Relaxed structures from a DFT study of the reaction N-H* + SiCl4 → N-SiCl3* + HCl (first ligand exchange) on β-Si3N4(0001) with 6.0 NH2 and 6.0 NH per nm²

They can include metastable forms and reference structures, such as a clean host or a free molecule. Learned potentials proposed many of the starting structures, and made any amorphous part.

A slab (Cl4H45N69Si46), relaxed in r2SCAN+rVV10 with the first 60 atoms held:
164
Lattice="13.1581 0 0 -6.5791 11.3953 0 0 0 27.5" pbc="T T F"
H 10.907 0.976 6
H 6.859 1.361 6
H 1.971 1.461 6
H 4.328 4.775 6
H 0.28 5.159 6
H 8.55 5.26 6
H -2.251 8.573 6
H 6.859 8.958 6
H 1.971 9.058 6
H 4.546 1.866 6.36
H -0.657 2.727 6.36
H 9.269 3.005 6.359
H -2.033 5.664 6.36
H 5.922 6.525 6.36
H 2.689 6.803 6.359
H 4.546 9.463 6.36
H -0.657 10.323 6.36
H -3.89 10.602 6.359
N 8.772 0 7.197
Si 10.487 0.212 7.197
Si 7.731 1.379 7.197
Si 1.52 2.207 7.197
N -0.203 2.392 7.197
N 4.609 2.426 7.197
N 8.752 2.779 7.197
N 2.193 3.798 7.197
Si 3.908 4.011 7.197
Si 1.152 5.177 7.197
Si 8.099 6.006 7.197
N -1.97 6.225 7.197
N 6.376 6.191 7.197
N 2.173 6.577 7.197
N -4.386 7.597 7.197
Si -2.672 7.809 7.197
Si 7.731 8.975 7.197
Si 1.52 9.804 7.197
N -0.203 9.989 7.197
N 4.609 10.023 7.197
N -4.406 10.375 7.197
N 4.386 0 8.649
N 10.985 1.02 8.649
N 1.97 1.372 8.649
N 6.783 1.406 8.649
Si 5.059 1.591 8.649
Si -1.152 2.42 8.649
Si 9.251 3.586 8.649
N -2.193 3.799 8.649
N 4.406 4.818 8.649
N 0.203 5.205 8.649
N 8.549 5.171 8.649
Si -1.52 5.389 8.649
Si 5.427 6.218 8.649
Si 2.672 7.384 8.649
N 4.386 7.597 8.649
N -2.173 8.617 8.649
N 1.97 8.969 8.649
N 6.782 9.003 8.649
Si 5.059 9.188 8.649
Si -1.152 10.017 8.649
Si -3.908 11.183 8.649
Si 10.485 0.196 10.079
Si 7.733 1.384 10.1
Si 1.512 2.208 10.103
N -0.216 2.391 10.092
N 4.612 2.412 10.088
N 8.768 2.783 10.1
N 2.193 3.799 10.124
Si 3.914 3.999 10.104
Si 1.162 5.189 10.099
Si 8.084 6.006 10.105
N -1.966 6.215 10.091
N 6.357 6.19 10.098
N 2.179 6.597 10.098
N 8.768 7.597 10.128
Si -2.67 7.801 10.103
Si 7.737 8.988 10.104
Si 1.501 9.797 10.114
N -0.221 9.985 10.098
N 4.619 10.01 10.102
N -4.402 10.389 10.094
N 2.193 11.389 10.122
N 10.981 1.019 11.53
N 6.786 1.403 11.541
Si 5.068 1.582 11.546
Si -1.154 2.423 11.546
N 0.215 5.211 11.547
Si -1.501 5.392 11.545
N 1.936 1.371 11.558
Si 9.252 3.603 11.554
N -2.185 3.804 11.638
N 4.402 4.8 11.558
N 8.539 5.179 11.563
Si 5.407 6.199 11.561
Si 2.662 7.404 11.562
N -2.171 8.598 11.557
N 1.943 8.978 11.586
N 6.796 9.022 11.563
Si 5.082 9.183 11.565
Si -1.171 10.006 11.56
Si -3.919 11.198 11.558
N -2.203 11.393 11.639
N 4.384 7.603 11.665
Si 10.404 0.203 12.91
N 4.556 2.453 12.913
N 8.763 2.722 12.939
N 6.42 6.214 12.938
N -2.017 6.256 12.924
N 2.172 6.509 12.935
N -0.181 10.019 12.95
N -4.414 10.328 12.943
Si 7.686 1.39 13.025
Si 1.538 2.199 13.032
N -0.178 2.404 12.959
Si 3.891 4.017 13.038
Si 1.134 5.15 13.017
Si 8.111 6.023 13.02
Si -2.673 7.832 13.031
Si 7.726 8.961 13.033
N 4.567 10.076 12.956
N 8.74 0.017 13.129
Si 1.504 9.816 13.062
N 2.179 3.792 13.165
N -4.376 7.6 13.168
H 4.215 1.825 13.637
H -0.453 3.167 13.587
H 2.913 6.467 13.633
H 6.087 6.903 13.614
H -3.669 10.309 13.637
H -2.238 5.622 13.682
H 4.176 9.446 13.655
H -0.554 10.649 13.658
H 8.822 3.329 13.756
H 1.828 7.943 14.222
N 10.968 1.104 14.412
H 11.982 1.249 14.394
N 2.085 1.385 14.44
N 6.72 1.354 14.427
H 10.526 2.026 14.403
N 0.103 5.058 14.405
N 6.74 8.847 14.43
N 4.371 4.798 14.469
N 8.548 5.15 14.468
N -2.243 8.699 14.45
N 1.985 8.927 14.459
H 1.801 0.438 14.634
H 6.048 2.082 14.609
H 5.278 5.224 14.555
H -0.432 5.898 14.586
H -1.273 8.872 14.671
H 6.036 9.525 14.668
H 7.789 4.644 14.91
H 0.653 4.875 15.238
H 3.727 5.114 15.178
H 9.005 5.708 15.177
H 10.611 0.608 15.25
H 7.156 0.987 15.265
H 2.179 1.941 15.277
H 7.152 8.447 15.259
H -2.767 8.478 15.285
Si 2.253 8.986 16.155
Cl 2.293 6.732 16.343
Cl 2.316 11.263 16.367
Cl 4.268 9.006 16.794
Cl 0.589 9.017 17.42

A slab (Cl4H45N69Si46), relaxed in r2SCAN+rVV10 with the first 60 atoms held:
164
Lattice="13.1581 0 0 -6.5791 11.3953 0 0 0 27.5" pbc="T T F"
H 10.907 0.976 6
H 6.859 1.361 6
H 1.971 1.461 6
H 4.328 4.775 6
H 0.28 5.159 6
H 8.55 5.26 6
H -2.251 8.573 6
H 6.859 8.958 6
H 1.971 9.058 6
H 4.546 1.866 6.36
H -0.657 2.727 6.36
H 9.269 3.005 6.359
H -2.033 5.664 6.36
H 5.922 6.525 6.36
H 2.689 6.803 6.359
H 4.546 9.463 6.36
H -0.657 10.323 6.36
H -3.89 10.602 6.359
N 8.772 0 7.197
Si 10.487 0.212 7.197
Si 7.731 1.379 7.197
Si 1.52 2.207 7.197
N -0.203 2.392 7.197
N 4.609 2.426 7.197
N 8.752 2.779 7.197
N 2.193 3.798 7.197
Si 3.908 4.011 7.197
Si 1.152 5.177 7.197
Si 8.099 6.006 7.197
N -1.97 6.225 7.197
N 6.376 6.191 7.197
N 2.173 6.577 7.197
N -4.386 7.597 7.197
Si -2.672 7.809 7.197
Si 7.731 8.975 7.197
Si 1.52 9.804 7.197
N -0.203 9.989 7.197
N 4.609 10.023 7.197
N -4.406 10.375 7.197
N 4.386 0 8.649
N 10.985 1.02 8.649
N 1.97 1.372 8.649
N 6.783 1.406 8.649
Si 5.059 1.591 8.649
Si -1.152 2.42 8.649
Si 9.251 3.586 8.649
N -2.193 3.799 8.649
N 4.406 4.818 8.649
N 0.203 5.205 8.649
N 8.549 5.171 8.649
Si -1.52 5.389 8.649
Si 5.427 6.218 8.649
Si 2.672 7.384 8.649
N 4.386 7.597 8.649
N -2.173 8.617 8.649
N 1.97 8.969 8.649
N 6.782 9.003 8.649
Si 5.059 9.188 8.649
Si -1.152 10.017 8.649
Si -3.908 11.183 8.649
Si 10.494 0.201 10.106
Si 7.739 1.392 10.106
Si 1.502 2.212 10.101
N -0.224 2.392 10.097
N 4.623 2.418 10.091
N 8.765 2.789 10.094
N 2.191 3.802 10.127
Si 3.914 3.999 10.102
Si 1.157 5.19 10.104
Si 8.087 6.005 10.102
N -1.958 6.212 10.096
N 6.363 6.188 10.092
N 2.182 6.593 10.096
N -4.385 7.596 10.126
Si -2.666 7.795 10.101
Si 7.739 8.987 10.103
Si 1.502 9.803 10.098
N -0.219 9.988 10.093
N 4.612 10.007 10.099
N -4.403 10.392 10.091
N 2.192 11.389 10.142
Si 2.689 7.391 11.548
Si -1.193 10.02 11.534
Si -3.923 11.213 11.548
N 4.374 0.013 11.623
N 10.982 0.998 11.565
N 1.947 1.388 11.554
N 6.803 1.418 11.562
Si 5.082 1.591 11.552
Si -1.166 2.407 11.563
Si 9.251 3.601 11.557
N 4.41 4.8 11.555
N 0.225 5.244 11.567
N 8.529 5.17 11.555
Si -1.501 5.393 11.564
Si 5.424 6.199 11.554
N 4.397 7.595 11.633
N -2.168 8.602 11.553
N 1.93 8.957 11.576
N 6.8 9.017 11.557
Si 5.085 9.182 11.557
N -2.189 3.803 11.651
N -0.154 2.432 12.937
N 4.567 2.448 12.929
N 8.766 2.713 12.933
N 6.422 6.217 12.937
N -2.011 6.266 12.942
N 4.542 10.037 12.932
N -0.199 10.073 12.921
N -4.408 10.336 12.922
Si 10.483 0.222 13.041
Si 7.716 1.376 13.046
Si 1.54 2.217 13.025
Si 3.909 4.014 13.024
Si 1.154 5.166 13.031
Si 8.118 6.006 13.02
N 2.235 6.524 12.964
Si -2.687 7.838 13.024
Si 7.737 8.969 13.021
Si 1.479 9.855 12.972
N 2.2 3.808 13.175
N 8.771 7.594 13.161
N 2.187 11.378 13.224
H 3.062 6.34 13.547
H 4.182 1.817 13.63
H 9.505 2.692 13.635
H -0.503 3.089 13.634
H -2.433 5.635 13.625
H 6.07 6.884 13.622
H -3.67 10.31 13.623
H -0.526 10.774 13.588
H 4.42 9.431 13.74
H 1.945 7.816 14.062
N 10.925 1.121 14.431
N 6.725 1.317 14.434
N 2.104 1.39 14.427
N 4.338 4.913 14.416
N 0.162 5.136 14.435
N 8.685 5.179 14.422
N -2.311 8.747 14.43
N 1.561 8.723 14.449
N 6.787 8.919 14.444
H -0.545 5.85 14.538
H 0.557 8.532 14.517
H 1.781 0.447 14.59
H 11.903 1.336 14.56
H 6.067 2.054 14.63
H 8.365 4.236 14.589
H 5.293 5.176 14.594
H -1.418 9.148 14.658
H 6.172 9.671 14.709
H 10.498 0.803 15.291
H 7.077 0.869 15.267
H 2.095 1.933 15.278
H 3.809 4.78 15.264
H 0.652 4.985 15.306
H 8.685 5.722 15.274
H -2.81 8.496 15.271
H 7.197 8.486 15.258
Cl 4.007 8.116 15.699
Si 2.059 8.993 16.195
Cl 0.093 9.991 16.496
Cl 2.998 10.647 17.054
Cl 1.515 7.382 17.38

A slab (Cl4H45N69Si46), relaxed in r2SCAN+rVV10 with the first 60 atoms held:
164
Lattice="13.1581 0 0 -6.5791 11.3953 0 0 0 27.5" pbc="T T F"
H 10.907 0.976 6
H 6.859 1.361 6
H 1.971 1.461 6
H 4.328 4.775 6
H 0.28 5.159 6
H 8.55 5.26 6
H -2.251 8.573 6
H 6.859 8.958 6
H 1.971 9.058 6
H 4.546 1.866 6.36
H -0.657 2.727 6.36
H 9.269 3.005 6.359
H -2.033 5.664 6.36
H 5.922 6.525 6.36
H 2.689 6.803 6.359
H 4.546 9.463 6.36
H -0.657 10.323 6.36
H -3.89 10.602 6.359
N 8.772 0 7.197
Si 10.487 0.212 7.197
Si 7.731 1.379 7.197
Si 1.52 2.207 7.197
N -0.203 2.392 7.197
N 4.609 2.426 7.197
N 8.752 2.779 7.197
N 2.193 3.798 7.197
Si 3.908 4.011 7.197
Si 1.152 5.177 7.197
Si 8.099 6.006 7.197
N -1.97 6.225 7.197
N 6.376 6.191 7.197
N 2.173 6.577 7.197
N -4.386 7.597 7.197
Si -2.672 7.809 7.197
Si 7.731 8.975 7.197
Si 1.52 9.804 7.197
N -0.203 9.989 7.197
N 4.609 10.023 7.197
N -4.406 10.375 7.197
N 4.386 0 8.649
N 10.985 1.02 8.649
N 1.97 1.372 8.649
N 6.783 1.406 8.649
Si 5.059 1.591 8.649
Si -1.152 2.42 8.649
Si 9.251 3.586 8.649
N -2.193 3.799 8.649
N 4.406 4.818 8.649
N 0.203 5.205 8.649
N 8.549 5.171 8.649
Si -1.52 5.389 8.649
Si 5.427 6.218 8.649
Si 2.672 7.384 8.649
N 4.386 7.597 8.649
N -2.173 8.617 8.649
N 1.97 8.969 8.649
N 6.782 9.003 8.649
Si 5.059 9.188 8.649
Si -1.152 10.017 8.649
Si -3.908 11.183 8.649
Si 10.494 0.2 10.107
Si 7.74 1.389 10.107
Si 1.501 2.21 10.1
N -0.223 2.398 10.098
N 4.626 2.423 10.094
N 8.765 2.788 10.094
N 2.189 3.802 10.126
Si 3.912 4 10.1
Si 1.155 5.184 10.101
Si 8.09 6.004 10.103
N -1.958 6.213 10.095
N 6.363 6.183 10.091
N 2.19 6.584 10.103
N -4.386 7.595 10.121
Si -2.667 7.798 10.102
Si 7.741 8.987 10.102
Si 1.5 9.804 10.107
N -0.219 9.987 10.089
N 4.615 10.006 10.099
N -4.404 10.393 10.09
N 2.193 11.387 10.135
Si 2.71 7.427 11.514
N -2.171 8.606 11.548
Si -1.189 10.022 11.534
Si -3.919 11.213 11.546
N 4.374 0.017 11.616
N 10.984 0.997 11.563
N 1.949 1.392 11.553
N 6.805 1.417 11.561
Si 5.089 1.589 11.553
Si -1.172 2.405 11.562
Si 9.242 3.594 11.563
N 4.388 4.817 11.557
N 0.22 5.249 11.567
N 8.529 5.169 11.555
Si -1.516 5.394 11.563
Si 5.431 6.2 11.553
N 4.406 7.598 11.632
N 1.926 8.953 11.581
N 6.807 9.017 11.558
Si 5.096 9.194 11.562
N -2.194 3.803 11.652
N -0.149 2.439 12.929
N 4.582 2.453 12.934
N 8.755 2.708 12.937
N 6.423 6.219 12.94
N -2.009 6.269 12.943
N 4.559 10.04 12.935
N -0.196 10.068 12.903
N -4.405 10.345 12.922
Si 10.479 0.216 13.039
Si 7.72 1.351 13.049
Si 1.54 2.211 13.023
Si 3.918 4.008 13.021
Si 1.113 5.118 13.032
Si 8.122 6.01 13.021
N 2.236 6.549 13.01
Si -2.682 7.846 13.026
Si 7.744 8.974 13.026
Si 1.481 9.818 13.035
N 2.203 3.813 13.159
N -4.384 7.597 13.151
N 2.194 11.366 13.194
H 3.1 6.269 13.526
H 4.222 1.823 13.649
H 9.491 2.691 13.642
H -2.441 5.643 13.624
H 6.08 6.904 13.613
H -3.665 10.318 13.623
H -0.55 10.711 13.611
H -0.539 3.014 13.671
H 1.877 7.324 13.656
H 4.402 9.428 13.737
N 10.92 1.118 14.433
N 6.744 1.279 14.448
N 2.102 1.405 14.432
N 4.297 4.956 14.393
N 0.168 5.179 14.447
N 8.693 5.184 14.42
N -2.324 8.752 14.434
N 1.539 8.766 14.442
H -0.557 5.879 14.513
H 0.538 8.589 14.534
N 6.817 8.926 14.453
H 1.797 0.458 14.6
H 11.904 1.263 14.603
H 8.374 4.242 14.593
H 5.238 5.266 14.574
H 6.115 2.025 14.693
H -1.421 9.089 14.727
H 6.147 9.627 14.721
H 3.766 4.838 15.243
H -2.872 8.516 15.25
H 7.086 0.777 15.257
H 10.46 0.792 15.276
H 2.098 1.95 15.282
H 0.666 5.088 15.322
H 8.711 5.726 15.272
H 7.17 8.429 15.254
Cl 4.065 8.111 15.61
Si 2.044 8.901 16.112
Cl 0.013 9.77 16.653
Cl 2.929 10.589 16.985
Cl 1.636 7.205 17.261

A slab (Cl4H45N69Si46), relaxed in r2SCAN+rVV10 with the first 60 atoms held:
164
Lattice="13.1581 0 0 -6.5791 11.3953 0 0 0 27.5" pbc="T T F"
H 10.907 0.976 6
H 6.859 1.361 6
H 1.971 1.461 6
H 4.328 4.775 6
H 0.28 5.159 6
H 8.55 5.26 6
H -2.251 8.573 6
H 6.859 8.958 6
H 1.971 9.058 6
H 4.546 1.866 6.36
H -0.657 2.727 6.36
H 9.268 3.005 6.359
H -2.033 5.664 6.36
H 5.922 6.525 6.36
H 2.69 6.803 6.359
H 4.546 9.463 6.36
H -0.657 10.323 6.36
H -3.89 10.602 6.359
N 8.772 0 7.197
Si 10.487 0.212 7.197
Si 7.731 1.378 7.197
Si 1.52 2.207 7.197
N -0.203 2.392 7.197
N 4.609 2.426 7.197
N 8.752 2.779 7.197
N 2.193 3.798 7.197
Si 3.908 4.011 7.197
Si 1.152 5.177 7.197
Si 8.099 6.006 7.197
N -1.97 6.225 7.197
N 6.376 6.19 7.197
N 2.173 6.577 7.197
N -4.386 7.597 7.197
Si -2.672 7.809 7.197
Si 7.731 8.975 7.197
Si 1.52 9.804 7.197
N -0.203 9.989 7.197
N 4.609 10.023 7.197
N -4.406 10.375 7.197
N 4.386 0 8.649
N 10.985 1.02 8.649
N 1.97 1.372 8.649
N 6.782 1.406 8.649
Si 5.059 1.591 8.649
Si -1.152 2.42 8.649
Si 9.251 3.586 8.649
N -2.193 3.798 8.649
N 4.406 4.818 8.649
N 0.203 5.205 8.649
N 8.549 5.171 8.649
Si -1.52 5.39 8.649
Si 5.427 6.218 8.649
Si 2.672 7.384 8.649
N 4.386 7.597 8.649
N -2.173 8.617 8.649
N 1.97 8.969 8.649
N 6.782 9.003 8.649
Si 5.059 9.188 8.649
Si -1.152 10.017 8.649
Si -3.908 11.183 8.649
N 8.772 0 10.131
Si 10.493 0.201 10.102
Si 7.738 1.391 10.101
Si 1.506 2.208 10.102
N -0.219 2.391 10.095
N 4.616 2.413 10.095
N 8.76 2.792 10.094
N 2.193 3.798 10.132
Si 3.914 3.998 10.102
Si 1.159 5.189 10.102
Si 8.084 6.006 10.102
N -1.962 6.212 10.095
N 6.359 6.19 10.095
N 2.181 6.591 10.095
N -4.386 7.597 10.131
Si -2.666 7.797 10.101
Si 7.738 8.987 10.102
Si 1.506 9.805 10.102
N -0.219 9.989 10.095
N 4.617 10.01 10.095
N -4.399 10.389 10.095
N 10.99 1.002 11.557
N 1.952 1.376 11.558
N 6.795 1.421 11.555
Si 5.075 1.587 11.556
Si -1.163 2.408 11.557
Si 9.247 3.602 11.555
N -2.192 3.798 11.648
N 4.409 4.801 11.557
N 0.216 5.218 11.557
N 8.531 5.174 11.556
Si -1.504 5.385 11.556
Si 5.415 6.207 11.556
Si 2.666 7.401 11.557
N 4.385 7.597 11.649
N -2.168 8.599 11.555
N 1.951 8.974 11.557
N 6.794 9.016 11.556
Si 5.074 9.184 11.557
Si -1.163 10.004 11.557
Si -3.912 11.198 11.557
N 4.386 0 11.651
N -0.157 2.419 12.94
N 4.559 2.452 12.937
N 8.756 2.726 12.936
N -2.019 6.249 12.937
N 6.42 6.216 12.939
N 2.173 6.524 12.938
N -0.158 10.016 12.941
N 4.563 10.05 12.939
N -4.406 10.321 12.939
Si 10.476 0.227 13.02
Si 7.725 1.365 13.017
Si 1.538 2.209 13.02
Si 3.896 4.026 13.02
Si 1.144 5.163 13.021
Si 8.114 6.005 13.019
Si -2.686 7.821 13.015
Si 7.722 8.959 13.019
Si 1.538 9.806 13.021
N 8.771 0.001 13.183
N 2.191 3.799 13.186
N 8.769 7.595 13.181
H 4.147 1.82 13.621
H 9.51 2.683 13.62
H -0.498 3.096 13.622
H -2.437 5.616 13.618
H 2.927 6.486 13.624
H 6.08 6.891 13.622
H 4.147 9.417 13.621
H -3.648 10.272 13.619
H -0.496 10.698 13.62
N 10.913 1.128 14.43
N 6.723 1.303 14.421
N 2.098 1.374 14.432
N 4.337 4.925 14.43
N 0.143 5.096 14.429
N 8.676 5.176 14.428
N -2.247 8.725 14.419
N 6.722 8.889 14.428
N 2.102 8.977 14.428
H -1.266 8.928 14.548
H 1.774 0.425 14.556
H 11.893 1.33 14.57
H 6.054 2.049 14.551
H 8.362 4.226 14.567
H 5.317 5.127 14.565
H -0.526 5.842 14.56
H 1.782 8.031 14.575
H 6.056 9.635 14.566
H 10.475 0.805 15.282
H 7.215 1.092 15.278
H 2.002 1.909 15.285
H 3.904 4.602 15.283
H 0.638 4.887 15.285
H 8.617 5.714 15.28
H -2.67 8.4 15.276
H 7.218 8.672 15.282
H 2.061 9.519 15.279
Cl -1.831 11.175 16.872
Cl -0.222 8.317 17.325
Cl 1.412 11.172 17.542
Si -0.366 10.252 17.899
Cl -0.748 10.335 19.884

A slab (Cl3H44N69Si46), relaxed in r2SCAN+rVV10 with the first 60 atoms held:
162
Lattice="13.1581 0 0 -6.5791 11.3953 0 0 0 27.5" pbc="T T F"
H 10.907 0.976 6
H 6.859 1.361 6
H 1.971 1.461 6
H 4.328 4.775 6
H 0.28 5.159 6
H 8.55 5.26 6
H -2.251 8.573 6
H 6.859 8.958 6
H 1.971 9.058 6
H 4.546 1.866 6.36
H -0.657 2.727 6.36
H 9.269 3.005 6.359
H -2.033 5.664 6.36
H 5.922 6.525 6.36
H 2.689 6.803 6.359
H 4.546 9.463 6.36
H -0.657 10.323 6.36
H -3.89 10.602 6.359
N 8.772 0 7.197
Si 10.487 0.212 7.197
Si 7.731 1.379 7.197
Si 1.52 2.207 7.197
N -0.203 2.392 7.197
N 4.609 2.426 7.197
N 8.752 2.779 7.197
N 2.193 3.798 7.197
Si 3.908 4.011 7.197
Si 1.152 5.177 7.197
Si 8.099 6.006 7.197
N -1.97 6.225 7.197
N 6.376 6.191 7.197
N 2.173 6.577 7.197
N -4.386 7.597 7.197
Si -2.672 7.809 7.197
Si 7.731 8.975 7.197
Si 1.52 9.804 7.197
N -0.203 9.989 7.197
N 4.609 10.023 7.197
N -4.406 10.375 7.197
N 4.386 0 8.649
N 10.985 1.02 8.649
N 1.97 1.372 8.649
N 6.783 1.406 8.649
Si 5.059 1.591 8.649
Si -1.152 2.42 8.649
Si 9.251 3.586 8.649
N -2.193 3.799 8.649
N 4.406 4.818 8.649
N 0.203 5.205 8.649
N 8.549 5.171 8.649
Si -1.52 5.389 8.649
Si 5.427 6.218 8.649
Si 2.672 7.384 8.649
N 4.386 7.597 8.649
N -2.173 8.617 8.649
N 1.97 8.969 8.649
N 6.782 9.003 8.649
Si 5.059 9.188 8.649
Si -1.152 10.017 8.649
Si -3.908 11.183 8.649
Si 10.492 0.201 10.103
Si 7.738 1.391 10.104
Si 1.505 2.207 10.102
N -0.22 2.391 10.094
N 4.619 2.414 10.095
N 8.761 2.791 10.094
N 2.192 3.799 10.13
Si 3.914 3.998 10.101
Si 1.158 5.188 10.101
Si 8.087 6.007 10.102
N -1.962 6.212 10.094
N 6.361 6.191 10.093
N 2.183 6.589 10.093
N -4.386 7.598 10.131
Si -2.665 7.798 10.103
Si 7.739 8.987 10.103
Si 1.504 9.803 10.102
N -0.22 9.988 10.095
N 4.615 10.009 10.096
N -4.399 10.39 10.094
N 2.192 11.392 10.138
Si 2.676 7.397 11.548
N 4.383 0.003 11.645
N 10.987 1.002 11.557
N 1.951 1.378 11.556
N 6.797 1.42 11.558
Si 5.078 1.587 11.556
Si -1.164 2.409 11.557
Si 9.247 3.602 11.556
N -2.192 3.799 11.646
N 4.411 4.803 11.554
N 0.216 5.227 11.556
N 8.532 5.175 11.555
Si -1.507 5.387 11.556
Si 5.421 6.205 11.555
N 4.391 7.598 11.649
N -2.167 8.6 11.558
N 1.944 8.966 11.562
N 6.796 9.017 11.557
Si 5.078 9.187 11.557
Si -1.169 10.009 11.555
Si -3.914 11.2 11.556
N -0.153 2.429 12.933
N 4.565 2.452 12.936
N 8.756 2.723 12.934
N 6.425 6.218 12.936
N -2.021 6.253 12.936
N 2.203 6.509 12.943
N -0.164 10.038 12.936
N 4.558 10.057 12.935
N -4.407 10.325 12.938
Si 10.476 0.238 13.029
Si 7.718 1.371 13.03
Si 1.539 2.209 13.02
Si 3.902 4.02 13.017
Si 1.141 5.153 13.018
Si 8.12 6.007 13.021
Si -2.682 7.827 13.024
Si 7.724 8.961 13.023
Si 1.524 9.824 13.01
N 8.769 -0.001 13.208
N 2.197 3.8 13.178
N -4.387 7.598 13.183
H 4.16 1.82 13.626
H 9.509 2.683 13.622
H -0.495 3.101 13.62
H -2.433 5.62 13.621
H 3.013 6.357 13.553
H 6.083 6.894 13.618
H -3.652 10.282 13.623
H -0.507 10.714 13.618
H 4.246 9.425 13.666
H 1.888 7.847 14.073
N 10.918 1.159 14.415
N 6.716 1.312 14.425
N 2.101 1.382 14.427
N 4.33 4.942 14.412
N 0.14 5.101 14.42
N 8.681 5.175 14.425
N -2.243 8.731 14.427
N 1.963 8.84 14.376
N 6.722 8.891 14.43
H 11.897 1.372 14.539
H -0.528 5.851 14.532
H 1.791 0.431 14.567
H 6.057 2.058 14.582
H 8.372 4.225 14.57
H 5.305 5.154 14.566
H -1.27 8.951 14.576
H 6.096 9.662 14.612
H 10.499 0.84 15.277
H 7.157 1.003 15.28
H 2.047 1.918 15.282
H 3.861 4.686 15.269
H 0.648 4.947 15.28
H 8.648 5.711 15.281
H -2.685 8.433 15.285
H 7.204 8.613 15.274
Si 2.037 9.024 16.024
Cl 3.746 9.952 16.686
Cl 0.488 10.114 16.813
Cl 2.006 7.18 16.913

A slab (Cl3H44N69Si46), relaxed in r2SCAN+rVV10 with the first 60 atoms held:
162
Lattice="13.1581 0 0 -6.5791 11.3953 0 0 0 27.5" pbc="T T F"
H 10.907 0.976 6
H 6.859 1.361 6
H 1.971 1.461 6
H 4.328 4.775 6
H 0.28 5.159 6
H 8.55 5.26 6
H -2.251 8.573 6
H 6.859 8.958 6
H 1.971 9.058 6
H 4.546 1.866 6.36
H -0.657 2.727 6.36
H 9.269 3.005 6.359
H -2.033 5.664 6.36
H 5.922 6.525 6.36
H 2.689 6.803 6.359
H 4.546 9.463 6.36
H -0.657 10.323 6.36
H -3.89 10.602 6.359
N 8.772 0 7.197
Si 10.487 0.212 7.197
Si 7.731 1.379 7.197
Si 1.52 2.207 7.197
N -0.203 2.392 7.197
N 4.609 2.426 7.197
N 8.752 2.779 7.197
N 2.193 3.798 7.197
Si 3.908 4.011 7.197
Si 1.152 5.177 7.197
Si 8.099 6.006 7.197
N -1.97 6.225 7.197
N 6.376 6.191 7.197
N 2.173 6.577 7.197
N -4.386 7.597 7.197
Si -2.672 7.809 7.197
Si 7.731 8.975 7.197
Si 1.52 9.804 7.197
N -0.203 9.989 7.197
N 4.609 10.023 7.197
N -4.406 10.375 7.197
N 4.386 0 8.649
N 10.985 1.02 8.649
N 1.97 1.372 8.649
N 6.783 1.406 8.649
Si 5.059 1.591 8.649
Si -1.152 2.42 8.649
Si 9.251 3.586 8.649
N -2.193 3.799 8.649
N 4.406 4.818 8.649
N 0.203 5.205 8.649
N 8.549 5.171 8.649
Si -1.52 5.389 8.649
Si 5.427 6.218 8.649
Si 2.672 7.384 8.649
N 4.386 7.597 8.649
N -2.173 8.617 8.649
N 1.97 8.969 8.649
N 6.782 9.003 8.649
Si 5.059 9.188 8.649
Si -1.152 10.017 8.649
Si -3.908 11.183 8.649
Si 10.492 0.201 10.103
Si 7.738 1.391 10.103
Si 1.505 2.208 10.102
N -0.22 2.392 10.095
N 4.618 2.414 10.094
N 8.762 2.791 10.094
N 2.192 3.799 10.13
Si 3.914 3.998 10.101
Si 1.158 5.188 10.102
Si 8.087 6.006 10.102
N -1.961 6.212 10.094
N 6.361 6.19 10.093
N 2.182 6.59 10.094
N -4.385 7.597 10.13
Si -2.665 7.797 10.103
Si 7.74 8.987 10.102
Si 1.504 9.803 10.103
N -0.22 9.988 10.094
N 4.616 10.009 10.096
N -4.4 10.39 10.094
N 2.192 11.392 10.134
Si 2.675 7.399 11.548
N 4.382 0.003 11.641
N 10.989 1 11.559
N 1.95 1.378 11.556
N 6.796 1.423 11.555
Si 5.077 1.587 11.554
Si -1.164 2.407 11.558
Si 9.247 3.602 11.557
N -2.192 3.798 11.648
N 4.41 4.802 11.555
N 0.217 5.227 11.558
N 8.532 5.175 11.556
Si -1.506 5.386 11.557
Si 5.421 6.204 11.555
N 4.39 7.597 11.648
N -2.168 8.6 11.556
N 1.942 8.967 11.566
N 6.798 9.017 11.556
Si 5.08 9.184 11.555
Si -1.171 10.009 11.552
Si -3.915 11.201 11.555
N -0.157 2.424 12.938
N 4.563 2.45 12.936
N 8.754 2.725 12.937
N 6.425 6.219 12.937
N -2.017 6.253 12.936
N 2.203 6.514 12.946
N -0.168 10.039 12.932
N 4.559 10.051 12.933
N -4.404 10.325 12.937
Si 10.476 0.231 13.028
Si 7.717 1.37 13.026
Si 1.537 2.209 13.021
Si 3.901 4.018 13.017
Si 1.142 5.155 13.021
Si 8.12 6.007 13.021
Si -2.68 7.826 13.023
Si 7.727 8.962 13.021
Si 1.519 9.832 13.011
N 8.77 0.003 13.189
N 2.195 3.8 13.178
N -4.385 7.598 13.181
H 4.154 1.817 13.623
H 9.504 2.689 13.627
H -0.503 3.088 13.629
H -2.422 5.621 13.626
H 3.014 6.361 13.555
H 6.084 6.898 13.617
H -3.65 10.285 13.622
H -0.515 10.711 13.616
H 4.25 9.414 13.661
H 1.874 7.869 14.068
N 10.918 1.122 14.433
N 6.715 1.298 14.423
N 2.101 1.382 14.428
N 4.328 4.94 14.412
N 0.148 5.109 14.429
N 8.68 5.177 14.427
N -2.237 8.727 14.428
N 1.948 8.86 14.388
N 6.73 8.892 14.429
H 1.792 0.431 14.569
H 11.895 1.329 14.577
H 6.052 2.043 14.578
H 8.364 4.23 14.575
H 5.301 5.165 14.559
H -0.508 5.867 14.556
H -1.256 8.913 14.575
H 6.1 9.657 14.615
H 10.465 0.823 15.286
H 7.175 1.011 15.274
H 2.051 1.918 15.282
H 3.871 4.674 15.272
H 0.653 4.929 15.286
H 8.648 5.716 15.281
H -2.674 8.412 15.283
H 7.206 8.603 15.272
Si 2.134 8.952 16.033
Cl 3.924 8.154 16.636
Cl 2.074 10.865 16.763
Cl 0.688 7.89 17.031
